Crystal record: KVOS (Pmm2)

KVOS was built from AgVOSe (Pmm2; itself a randomly generated crystal) by replacing Ag by K, then replacing Se by S.

How was it computed?
Structure relaxed by PBEsol in the program VASP. Also run on that structure: r2SCAN (VASP). Relaxed separately: the machine-learned potential SevenNet-0.

Computing times, on virtual CPUs of a shared Intel Xeon server
Method | k-points | One run
PBEsol (VASP) | 11×8×6 | 3.4 min on 1 CPU
r2SCAN (VASP) | 11×8×6 | 6.9 min on 2 CPUs
SevenNet-0 | n/a | under 1 s on 1 CPU
One run is the wall time to compute the 4-atom cell from scratch, at fixed geometry with those k-points, plus any analysis of its bands, orbitals and charges, which differs between methods.

A machine-learned potential finds that this structure, once disturbed, distorts and gains at least 68 meV per atom. The formation energy's elemental references include the S8 molecule. The Fermi velocity is from interpolated bands, which at times puts it 10 to 20% too low. The density of states is a broadened average over interpolated bands, and can be 20% or more from the value at the Fermi level itself. Bulk KVOS was computed with parallel spins. At its relaxed geometry under PBEsol, the lower of two antiparallel starts ends within 15 meV per magnetic atom, so the true order is left open.

Where are the atoms?
The crystal is orthorhombic, Pmm2 (No. 25), with a = 3.382 Å, b = 4.095 Å, c = 5.952 Å. Its sites are O 1c (1/2, 0, 0.840); V 1a (0, 0, 0.975); S 1b (0, 1/2, 0.146); K 1d (1/2, 1/2, 0.569).

What does the calculation predict?
Property | Method and value
Formation energy (eV/atom) | PBEsol gives −1.367
Spin moment per atom (μB) | PBEsol gives 0.50, r2SCAN gives 0.50
Volume per atom (Å³) | PBEsol gives 20.60, SevenNet-0 gives 22.05
Bulk modulus (GPa) | SevenNet-0 gives 41
Density of states at E_F (states/eV per atom) | PBEsol gives 0.40, r2SCAN gives 0.26
Mean Fermi velocity (10⁵ m/s) | PBEsol gives 2.5, r2SCAN gives 3.0

It has no band gap in PBEsol, and the states at the Fermi level are mainly V d.

What is known of its stability?
At 0 K, SevenNet-0 finds no imaginary vibration in a supercell of 64 atoms.